Relaxed structures from a DFT study of Si on Ge's site at the 30° Shockley partial in Ge (Fd-3m)

They can include metastable forms and reference structures, such as a clean host or a free molecule. Learned potentials proposed many of the starting structures, and made any amorphous part.

The defect in the dipole's cell (Ge575Si, charge +2), relaxed in r2SCAN:
576
Lattice="21.4749 -19.7064 0.976 20.3655 19.7064 -0.8394 0 0 16.0607" pbc="T T T"
Ge 12.513 9.421 -0.338
Ge 28.77 10.255 -0.28
Ge 17.222 6.145 -0.164
Ge 26.494 6.962 -0.19
Ge 19.522 9.418 -0.151
Ge 26.47 9.414 -0.199
Ge 14.852 10.233 -0.216
Ge 14.877 12.704 -0.191
Ge 21.944 2.861 -0.054
Ge 17.279 3.685 -0.094
Ge 24.248 3.685 -0.081
Ge 24.187 6.141 -0.137
Ge 19.544 6.957 -0.136
Ge 21.842 10.233 -0.148
Ge 21.849 12.694 -0.116
Ge 17.215 13.516 -0.128
Ge 24.164 13.513 -0.146
Ge 24.202 15.972 -0.074
Ge 17.277 15.98 -0.044
Ge 19.615 16.809 -0.024
Ge 19.748 -0.416 0.087
Ge 15.199 0.405 0.073
Ge 22.048 0.403 0.064
Ge 12.932 -0.427 0.154
Ge 12.969 -2.899 0.287
Ge 26.895 -2.865 0.269
Ge 29.331 -6.949 0.426
Ge 10.746 -6.3 0.461
Ge 31.665 -6.092 0.527
Ge 10.738 -3.893 0.459
Ge 31.67 -3.595 0.466
Ge 8.407 -7.019 0.584
Ge 6.138 -2.893 0.7
Ge 34.04 -2.831 0.88
Ge 6.203 -0.407 0.875
Ge 3.944 0.431 0.978
Ge 41.29 -0.424 1.113
Ge 39.004 0.418 1.178
Ge 4.232 2.888 1.208
Ge 6.6 3.689 1.281
Ge 34.262 -0.382 1.351
Ge 6.649 6.156 1.37
Ge 34.564 3.769 1.494
Ge 34.584 6.209 1.546
Ge 8.998 6.94 1.581
Ge 11.347 10.268 1.641
Ge 32.259 3.002 1.722
Ge 13.711 6.137 1.746
Ge 29.959 7.013 1.674
Ge 29.942 9.452 1.696
Ge 9.598 -0.651 1.793
Ge 11.434 2.812 1.753
Ge 13.754 3.671 1.832
Ge 27.667 6.156 1.805
Ge 16.039 6.957 1.828
Ge 16.027 9.423 1.806
Ge 25.311 10.227 1.818
Ge 25.31 12.679 1.844
Ge 18.458 2.863 1.938
Ge 25.423 2.866 1.926
Ge 20.772 3.679 1.943
Ge 27.718 3.7 1.859
Ge 20.711 6.138 1.882
Ge 23.025 6.954 1.871
Ge 23 9.411 1.857
Ge 18.355 10.236 1.852
Ge 18.371 12.7 1.885
Ge 20.696 13.517 1.899
Ge 30.094 -0.395 2.019
Ge 25.558 0.409 2.019
Ge 20.75 15.978 1.979
Ge 23.071 16.808 1.955
Ge 16.287 -0.418 2.134
Ge 23.256 -0.417 2.06
Ge 11.747 0.385 2.134
Ge 18.588 0.407 2.092
Ge 18.756 -16.814 2.199
Ge 21.079 -15.986 2.174
Ge 21.072 -3.689 2.21
Ge 16.423 -2.876 2.226
Ge 23.386 -2.874 2.214
Ge 21.14 -13.525 2.255
Ge 16.526 -12.686 2.313
Ge 23.466 -12.709 2.267
Ge 16.527 -10.234 2.338
Ge 23.484 -10.245 2.3
Ge 18.839 -9.419 2.297
Ge 25.813 -9.434 2.346
Ge 18.816 -6.962 2.282
Ge 25.803 -6.969 2.324
Ge 14.173 -6.164 2.349
Ge 21.13 -6.148 2.27
Ge 14.127 -3.708 2.293
Ge 28.088 -3.682 2.32
Ge 28.131 -6.149 2.406
Ge 9.58 -3.007 2.433
Ge 30.408 -2.822 2.399
Ge 32.242 0.645 2.362
Ge 30.494 -10.28 2.51
Ge 11.897 -9.463 2.457
Ge 11.881 -7.022 2.48
Ge 32.842 -6.952 2.571
Ge 7.252 -6.216 2.611
Ge 7.274 -3.776 2.655
Ge 35.189 -6.166 2.781
Ge 7.577 0.378 2.801
Ge 35.236 -3.698 2.871
Ge 37.604 -2.896 2.946
Ge 2.828 -0.425 2.977
Ge 0.542 0.417 3.042
Ge 37.891 -0.438 3.178
Ge 35.633 0.4 3.28
Ge 7.8 2.825 3.272
Ge 35.697 2.886 3.453
Ge 10.176 6.081 3.624
Ge 33.43 7.013 3.573
Ge 10.171 3.585 3.686
Ge 31.101 3.887 3.697
Ge 31.092 6.294 3.695
Ge 12.51 6.938 3.726
Ge 12.514 9.422 3.679
Ge 28.787 10.239 3.734
Ge 26.506 6.967 3.822
Ge 26.477 9.42 3.815
Ge 14.85 10.239 3.801
Ge 14.87 12.713 3.83
Ge 14.949 2.855 3.884
Ge 28.872 2.89 3.866
Ge 17.272 3.678 3.924
Ge 24.257 3.682 3.932
Ge 17.216 6.14 3.853
Ge 24.199 6.14 3.876
Ge 19.539 6.955 3.88
Ge 19.521 9.417 3.863
Ge 21.841 10.234 3.866
Ge 21.856 12.696 3.896
Ge 17.209 13.517 3.895
Ge 24.174 13.514 3.867
Ge 24.223 15.976 3.935
Ge 28.909 0.419 4
Ge 21.953 2.863 3.96
Ge 17.264 15.98 3.984
Ge 19.6 16.808 3.999
Ge 19.797 -0.413 4.088
Ge 26.644 -0.416 4.08
Ge 15.075 0.401 4.122
Ge 22.097 0.405 4.066
Ge 22.215 -16.816 4.178
Ge 17.632 -15.979 4.232
Ge 24.555 -15.987 4.196
Ge 17.596 -3.693 4.234
Ge 24.564 -3.696 4.246
Ge 19.901 -2.871 4.206
Ge 12.766 -0.453 4.232
Ge 17.672 -13.52 4.302
Ge 24.621 -13.524 4.28
Ge 19.987 -12.701 4.271
Ge 26.961 -12.715 4.343
Ge 19.997 -10.241 4.302
Ge 22.317 -9.428 4.303
Ge 15.346 -6.969 4.345
Ge 22.297 -6.967 4.288
Ge 24.62 -6.156 4.316
Ge 17.653 -6.149 4.291
Ge 12.97 -2.901 4.309
Ge 26.88 -2.865 4.287
Ge 13.068 -10.261 4.436
Ge 26.988 -10.245 4.368
Ge 15.368 -9.42 4.355
Ge 29.336 -6.95 4.44
Ge 29.327 -9.434 4.489
Ge 10.7 -6.173 4.484
Ge 31.674 -6.098 4.538
Ge 10.681 -3.709 4.491
Ge 31.686 -3.604 4.475
Ge 8.404 -7.019 4.601
Ge 6.182 -2.923 4.706
Ge 6.399 -0.456 4.822
Ge 34.074 -2.857 4.878
Ge 4.095 0.409 4.942
Ge 32.311 0.638 4.93
Ge 41.224 -0.426 5.174
Ge 4.252 2.878 5.211
Ge 34.447 -0.424 5.261
Ge 38.936 0.416 5.252
Ge 6.614 3.68 5.276
Ge 6.658 6.15 5.374
Ge 34.586 3.777 5.484
Ge 32.291 2.99 5.605
Ge 34.592 6.215 5.555
Ge 9.003 6.938 5.59
Ge 29.953 7.018 5.742
Ge 29.941 9.456 5.739
Ge 11.346 10.269 5.657
Ge 11.402 2.794 5.783
Ge 13.7 6.124 5.766
Ge 27.661 6.159 5.828
Ge 16.032 6.949 5.844
Ge 16.024 9.416 5.819
Ge 25.31 10.224 5.833
Ge 30.267 -0.369 5.928
Ge 18.464 2.864 5.95
Ge 13.737 3.652 5.852
Ge 27.708 3.703 5.871
Ge 20.714 6.139 5.894
Ge 23.027 6.953 5.881
Ge 22.999 9.41 5.87
Ge 18.354 10.23 5.867
Ge 18.375 12.695 5.897
Ge 25.305 12.675 5.865
Ge 20.701 13.516 5.911
Ge 25.416 2.867 5.951
Ge 20.776 3.68 5.955
Ge 20.758 15.977 5.987
Ge 23.082 16.809 5.961
Ge 16.325 -0.419 6.1
Ge 23.228 -0.418 6.109
Ge 18.617 0.408 6.074
Ge 25.519 0.409 6.084
Ge 18.752 -16.815 6.227
Ge 21.075 -15.984 6.2
Ge 21.068 -3.69 6.228
Ge 16.428 -2.877 6.233
Ge 23.381 -2.875 6.233
Ge 21.136 -13.522 6.274
Ge 16.532 -12.681 6.322
Ge 23.462 -12.703 6.286
Ge 23.485 -10.239 6.316
Ge 18.84 -9.418 6.314
Ge 18.814 -6.962 6.303
Ge 25.81 -6.96 6.339
Ge 21.128 -6.149 6.289
Ge 14.134 -3.711 6.314
Ge 28.106 -3.665 6.331
Ge 11.574 0.359 6.256
Ge 16.528 -10.23 6.353
Ge 11.896 -9.462 6.448
Ge 25.816 -9.428 6.363
Ge 11.885 -7.024 6.445
Ge 14.179 -6.166 6.357
Ge 28.142 -6.137 6.416
Ge 30.439 -2.805 6.4
Ge 30.495 -10.282 6.525
Ge 32.837 -6.951 6.591
Ge 7.244 -6.221 6.632
Ge 9.547 -2.998 6.582
Ge 7.251 -3.784 6.704
Ge 35.18 -6.161 6.808
Ge 35.221 -3.689 6.908
Ge 2.898 -0.423 6.935
Ge 7.39 0.416 6.924
Ge 37.58 -2.886 6.973
Ge 0.61 0.419 7.012
Ge 37.738 -0.417 7.244
Ge 9.528 -0.646 7.254
Ge 7.764 2.848 7.305
Ge 35.436 0.45 7.365
Ge 35.654 2.917 7.487
Ge 10.167 6.085 7.644
Ge 33.433 7.012 7.586
Ge 10.153 3.592 7.708
Ge 31.159 3.702 7.695
Ge 31.139 6.165 7.701
Ge 12.505 6.938 7.742
Ge 12.513 9.421 7.692
Ge 26.494 6.962 7.841
Ge 26.47 9.414 7.831
Ge 14.852 10.233 7.814
Ge 28.77 10.255 7.751
Ge 14.878 12.704 7.839
Ge 14.963 2.854 7.896
Ge 28.871 2.892 7.876
Ge 17.279 3.685 7.936
Ge 17.222 6.145 7.867
Ge 24.188 6.141 7.893
Ge 19.544 6.957 7.895
Ge 19.522 9.418 7.879
Ge 21.842 10.233 7.882
Ge 21.849 12.694 7.914
Ge 17.215 13.517 7.904
Ge 24.164 13.513 7.884
Ge 29.078 0.444 7.953
Ge 21.944 2.861 7.977
Ge 24.249 3.684 7.951
Ge 17.276 15.981 7.988
Ge 24.202 15.973 7.956
Ge 19.614 16.81 8.007
Ge 19.748 -0.415 8.117
Ge 26.769 -0.412 8.061
Ge 15.199 0.405 8.104
Ge 22.049 0.403 8.095
Ge 22.23 -16.815 8.19
Ge 24.568 -15.989 8.202
Ge 19.892 -2.873 8.223
Ge 12.932 -0.428 8.184
Ge 17.611 -15.981 8.252
Ge 17.662 -13.52 8.32
Ge 24.628 -13.526 8.288
Ge 19.981 -12.703 8.289
Ge 19.997 -10.242 8.318
Ge 22.318 -9.426 8.32
Ge 22.303 -6.965 8.303
Ge 24.626 -6.151 8.33
Ge 17.642 -6.149 8.308
Ge 17.587 -3.691 8.251
Ge 24.571 -3.689 8.259
Ge 12.969 -2.899 8.318
Ge 26.894 -2.866 8.299
Ge 26.968 -12.723 8.352
Ge 26.99 -10.25 8.381
Ge 15.362 -9.427 8.371
Ge 15.334 -6.974 8.363
Ge 13.051 -10.246 8.453
Ge 29.327 -9.435 8.503
Ge 29.331 -6.95 8.456
Ge 10.746 -6.301 8.493
Ge 10.738 -3.894 8.49
Ge 31.669 -3.596 8.497
Ge 8.408 -7.019 8.614
Ge 31.665 -6.093 8.558
Ge 6.138 -2.893 8.731
Ge 34.039 -2.831 8.913
Ge 6.203 -0.408 8.905
Ge 3.945 0.431 9.008
Ge 41.29 -0.423 9.144
Ge 39.004 0.419 9.209
Ge 4.232 2.888 9.238
Ge 6.601 3.689 9.311
Ge 34.261 -0.382 9.387
Ge 6.649 6.156 9.4
Ge 34.566 3.768 9.544
Ge 34.583 6.208 9.578
Ge 8.998 6.94 9.611
Ge 29.959 7.012 9.706
Ge 29.942 9.451 9.728
Ge 11.347 10.267 9.671
Ge 9.598 -0.651 9.823
Ge 11.434 2.812 9.783
Ge 32.26 3.002 9.753
Ge 13.711 6.137 9.776
Ge 27.667 6.156 9.836
Ge 16.027 9.423 9.836
Ge 25.311 10.227 9.848
Ge 13.754 3.671 9.862
Ge 27.717 3.7 9.894
Ge 20.711 6.138 9.912
Ge 16.039 6.958 9.858
Ge 23.025 6.954 9.902
Ge 22.999 9.411 9.887
Ge 18.355 10.236 9.883
Ge 18.371 12.701 9.916
Ge 25.31 12.679 9.874
Ge 20.696 13.518 9.929
Ge 25.558 0.408 10.05
Ge 18.458 2.863 9.968
Ge 25.422 2.866 9.959
Ge 20.772 3.679 9.973
Ge 20.749 15.979 10.01
Ge 23.07 16.808 9.985
Ge 23.257 -0.417 10.091
Ge 30.095 -0.395 10.05
Ge 18.588 0.407 10.122
Ge 18.754 -16.814 10.237
Ge 21.078 -15.986 10.21
Ge 21.072 -3.689 10.241
Ge 23.386 -2.874 10.245
Ge 16.286 -0.418 10.164
Ge 11.747 0.385 10.165
Ge 21.14 -13.525 10.286
Ge 16.525 -12.687 10.344
Ge 23.466 -12.709 10.298
Ge 23.484 -10.246 10.331
Ge 18.839 -9.42 10.328
Ge 18.816 -6.963 10.313
Ge 21.13 -6.148 10.301
Ge 14.127 -3.709 10.323
Ge 16.422 -2.876 10.257
Ge 16.527 -10.235 10.368
Ge 25.813 -9.434 10.376
Ge 25.802 -6.969 10.355
Ge 14.172 -6.165 10.38
Ge 28.131 -6.149 10.436
Ge 28.088 -3.682 10.351
Ge 30.408 -2.823 10.43
Ge 32.241 0.647 10.394
Ge 30.494 -10.28 10.541
Ge 11.897 -9.463 10.493
Ge 11.881 -7.023 10.513
Ge 9.579 -3.007 10.464
Ge 32.842 -6.953 10.601
Ge 7.252 -6.216 10.641
Ge 7.274 -3.776 10.685
Ge 35.19 -6.168 10.811
Ge 7.577 0.378 10.832
Ge 35.236 -3.7 10.902
Ge 37.601 -2.892 10.977
Ge 2.828 -0.425 11.008
Ge 0.542 0.418 11.073
Ge 37.887 -0.432 11.21
Ge 35.63 0.411 11.318
Ge 7.8 2.825 11.302
Ge 35.677 2.9 11.526
Ge 33.433 7.005 11.609
Ge 10.172 3.585 11.716
Ge 31.11 3.885 11.732
Ge 10.176 6.081 11.655
Ge 31.093 6.292 11.726
Ge 12.514 9.423 11.709
Ge 12.51 6.938 11.756
Ge 26.476 9.42 11.845
Ge 14.85 10.239 11.832
Ge 28.787 10.238 11.765
Ge 14.948 2.855 11.914
Ge 28.878 2.891 11.9
Ge 17.216 6.14 11.883
Ge 24.198 6.14 11.906
Ge 19.538 6.955 11.911
Ge 26.505 6.967 11.853
Ge 19.521 9.417 11.893
Ge 21.841 10.234 11.897
Ge 14.87 12.712 11.86
Ge 21.855 12.696 11.926
Ge 17.208 13.519 11.925
Ge 24.174 13.514 11.897
Ge 28.911 0.419 12.031
Ge 21.951 2.862 11.99
Ge 17.272 3.678 11.954
Ge 24.256 3.682 11.963
Ge 17.263 15.983 12.013
Ge 24.223 15.976 11.965
Ge 19.6 16.809 12.029
Ge 19.796 -0.413 12.119
Ge 26.645 -0.415 12.111
Ge 22.096 0.405 12.096
Ge 22.219 -16.816 12.21
Ge 24.557 -15.987 12.227
Ge 19.9 -2.871 12.237
Ge 15.075 0.401 12.152
Ge 17.621 -15.978 12.27
Ge 17.672 -13.52 12.334
Ge 24.622 -13.524 12.31
Ge 19.987 -12.702 12.301
Ge 19.996 -10.242 12.333
Ge 22.316 -9.428 12.334
Ge 22.297 -6.967 12.319
Ge 17.652 -6.151 12.322
Ge 24.619 -6.156 12.346
Ge 17.596 -3.694 12.264
Ge 24.564 -3.696 12.277
Ge 12.97 -2.901 12.34
Ge 26.88 -2.865 12.318
Ge 12.765 -0.453 12.262
Ge 26.961 -12.715 12.373
Ge 26.988 -10.245 12.398
Ge 15.367 -9.423 12.385
Ge 15.345 -6.971 12.375
Ge 13.069 -10.268 12.47
Ge 29.327 -9.434 12.52
Ge 29.336 -6.951 12.47
Ge 10.699 -6.172 12.516
Ge 10.68 -3.709 12.522
Ge 31.686 -3.605 12.504
Ge 8.404 -7.02 12.631
Ge 31.674 -6.098 12.569
Ge 6.182 -2.923 12.736
Ge 34.073 -2.862 12.907
Ge 6.399 -0.457 12.852
Ge 4.096 0.409 12.972
Ge 32.318 0.646 12.962
Ge 41.223 -0.425 13.204
Ge 4.254 2.878 13.241
Ge 34.446 -0.432 13.291
Ge 38.936 0.419 13.282
Ge 6.615 3.68 13.306
Ge 6.658 6.15 13.405
Si 34.58 3.776 13.519
Ge 32.326 3.002 13.636
Ge 34.593 6.172 13.585
Ge 9.003 6.938 13.621
Ge 11.346 10.269 13.687
Ge 11.402 2.794 13.814
Ge 13.7 6.125 13.796
Ge 29.954 7.017 13.772
Ge 16.024 9.416 13.85
Ge 29.941 9.455 13.77
Ge 13.736 3.652 13.883
Ge 27.709 3.704 13.901
Ge 20.714 6.139 13.924
Ge 27.661 6.159 13.859
Ge 16.032 6.949 13.874
Ge 23.027 6.953 13.912
Ge 22.998 9.41 13.901
Ge 18.354 10.23 13.897
Ge 25.31 10.224 13.863
Ge 18.375 12.694 13.927
Ge 25.305 12.675 13.895
Ge 20.701 13.515 13.941
Ge 30.272 -0.363 13.959
Ge 18.463 2.864 13.98
Ge 25.416 2.867 13.981
Ge 20.775 3.68 13.985
Ge 20.758 15.977 14.017
Ge 23.082 16.808 13.991
Ge 16.325 -0.419 14.13
Ge 23.227 -0.419 14.139
Ge 18.617 0.408 14.104
Ge 25.519 0.409 14.114
Ge 21.077 -15.983 14.23
Ge 18.754 -16.813 14.257
Ge 21.136 -13.522 14.305
Ge 23.462 -12.702 14.316
Ge 23.486 -10.239 14.346
Ge 18.836 -9.424 14.345
Ge 18.812 -6.966 14.333
Ge 21.126 -6.151 14.32
Ge 14.134 -3.712 14.344
Ge 21.068 -3.692 14.258
Ge 16.427 -2.877 14.263
Ge 23.38 -2.876 14.263
Ge 11.574 0.359 14.286
Ge 16.525 -12.692 14.353
Ge 16.523 -10.239 14.383
Ge 25.816 -9.426 14.393
Ge 25.811 -6.959 14.369
Ge 14.178 -6.167 14.387
Ge 28.143 -6.134 14.447
Ge 28.108 -3.661 14.361
Ge 30.442 -2.8 14.43
Ge 11.896 -9.463 14.478
Ge 11.885 -7.025 14.475
Ge 30.495 -10.282 14.555
Ge 32.837 -6.951 14.622
Ge 9.547 -2.997 14.612
Ge 7.244 -6.221 14.662
Ge 7.251 -3.784 14.735
Ge 35.181 -6.162 14.838
Ge 35.222 -3.691 14.937
Ge 37.579 -2.883 15.003
Ge 2.898 -0.423 14.965
Ge 0.61 0.418 15.042
Ge 7.39 0.416 14.954
Ge 9.528 -0.645 15.285
Ge 37.735 -0.412 15.274
Ge 7.764 2.848 15.336
Ge 35.432 0.457 15.388
Ge 35.635 2.931 15.479
Ge 33.437 7.003 15.611
Ge 10.153 3.592 15.739
Ge 31.167 3.702 15.72
Ge 10.166 6.085 15.674
Ge 31.14 6.165 15.731
Ge 12.505 6.938 15.773
Ge 14.963 2.854 15.926
Ge 28.877 2.893 15.901
Ge 29.078 0.445 15.982
Ge 26.769 -0.411 16.091
Ge 22.234 -16.815 16.218
Ge 24.57 -15.989 16.231
Ge 17.603 -15.982 16.277
Ge 24.628 -13.526 16.318
Ge 19.981 -12.703 16.319
Ge 19.997 -10.242 16.348
Ge 22.303 -6.964 16.333
Ge 17.642 -6.15 16.338
Ge 17.587 -3.691 16.281
Ge 24.572 -3.689 16.289
Ge 19.892 -2.873 16.253
Ge 17.663 -13.522 16.351
Ge 26.968 -12.723 16.382
Ge 26.991 -10.25 16.411
Ge 15.361 -9.429 16.401
Ge 22.318 -9.426 16.35
Ge 15.334 -6.975 16.393
Ge 24.626 -6.151 16.36
Ge 13.053 -10.252 16.479
Ge 29.327 -9.434 16.533
